Relaxed structures from a DFT study of gaseous InMe2(NH3); name: amminedimethylindium

They can include metastable forms and fragments. An ion may have rearranged or come apart. Learned potentials proposed many of the starting structures.

The neutral form of InMe2(NH3) (2 C, 9 H, 1 In and 1 N atoms, doublet), relaxed in ωB97X-D3(BJ):
13
pbc="F F F"
In -0.877 -0.611 -0.262
C -0.54 -0.703 1.898
H -0.669 -1.734 2.265
H 0.487 -0.384 2.143
H -1.248 -0.062 2.447
C 0.794 -1.115 -1.582
H 0.671 -0.67 -2.582
H 0.87 -2.207 -1.709
H 1.746 -0.758 -1.153
N -0.374 1.799 -0.359
H -1.056 2.354 0.147
H -0.34 2.133 -1.316
H 0.536 1.958 0.063

The cation of InMe2(NH3) (2 C, 9 H, 1 In and 1 N atoms, charge +1, singlet), relaxed in ωB97X-D3(BJ):
13
pbc="F F F"
In 0.045 -0.551 0.081
C -0.658 -0.691 2.048
H -0.578 -1.72 2.422
H -0.074 -0.025 2.701
H -1.714 -0.381 2.083
C 0.793 -1.144 -1.783
H 0.053 -0.919 -2.565
H 1.007 -2.222 -1.796
H 1.719 -0.593 -2.004
N -0.13 1.774 -0.258
H -0.948 2.173 0.2
H -0.19 2.023 -1.244
H 0.675 2.277 0.114

The anion of InMe2(NH3) (2 C, 9 H, 1 In and 1 N atoms, charge -1, singlet), relaxed in ωB97X-D3(BJ):
13
pbc="F F F"
In -0.074 -2.52 0.148
C -0.76 -0.836 1.542
H -1.198 -1.192 2.493
H 0.106 -0.189 1.786
H -1.517 -0.209 1.029
C 0.566 -1.054 -1.493
H -0.291 -0.41 -1.776
H 0.944 -1.543 -2.409
H 1.368 -0.396 -1.102
N 0.06 2.335 -0.141
H 0.973 2.558 0.245
H 0.235 1.675 -0.894
H -0.411 1.782 0.572
